Relaxed structures from a DFT study of the aqueous cleavage of the Si-H bond of Si(SiH3)F2-H (a cluster model of silicon) by HF; 3 further explicit waters

They can include metastable forms and fragments. Learned potentials proposed many of the starting structures.

The reactants' complex (3 F, 11 H, 3 O and 2 Si atoms, singlet), relaxed in B3LYP-D4 in a continuum of water:
19
pbc="F F F"
F 1.458 -0.353 2.973
Si 0.268 0.074 1.941
F -0.857 0.61 2.995
Si -0.522 -1.835 0.843
H 0.755 1.258 1.219
F 2.282 -0.832 0.207
O -0.54 1.042 -2.256
O -1.808 1.014 0.189
O 2.005 0.356 -1.881
H 0.288 -3.015 1.237
H -1.933 -2.077 1.244
H -0.465 -1.659 -0.626
H -1.952 1.917 0.513
H 1.048 0.621 -2.017
H -0.984 0.4 -2.831
H -2.689 0.607 0.204
H -1.038 1.012 -1.403
H 2.514 1.182 -1.884
H 2.17 -0.321 -0.667

The products' complex (3 F, 11 H, 3 O and 2 Si atoms, singlet), relaxed in B3LYP-D4 in a continuum of water:
19
pbc="F F F"
F 0.458 -0.917 -3.097
Si 0.614 -0.556 -1.499
F 2.32 -0.643 -1.642
Si 0.508 -2.218 0.152
H 1.595 0.445 2.248
F -1.129 -0.424 -1.407
O -2.59 0.642 0.577
O -0.718 2.298 0.572
O 0.703 1.106 -1.155
H -0.32 -1.753 1.299
H 1.833 -2.633 0.684
H -0.157 -3.435 -0.396
H -2.618 0.073 1.363
H -2.187 0.092 -0.134
H -1.54 1.642 0.685
H 1.954 0.665 1.613
H -0.23 2.322 1.416
H -0.105 1.84 -0.132
H 1.61 1.453 -1.149

An intermediate (3 F, 11 H, 3 O and 2 Si atoms, singlet), relaxed in B3LYP-D4 in a continuum of water:
19
pbc="F F F"
F 0.868 1.224 -1.79
Si -0.372 0.217 -2.263
F -1.1 1.491 -3.152
Si -2.171 -0.025 -0.768
H -0.097 -0.564 -3.488
F 0.455 -1.115 -1.331
O 1.488 -0.887 0.983
O 1.966 1.611 0.744
O -0.292 -1.339 2.78
H -1.709 0.219 0.627
H -3.309 0.897 -1.033
H -2.699 -1.418 -0.811
H 1.064 -1.049 0.082
H 1.731 0.114 0.981
H 0.778 -1.05 1.706
H 1.66 1.689 -0.181
H 2.908 1.846 0.726
H -0.05 -0.976 3.648
H -1.117 -0.885 2.538
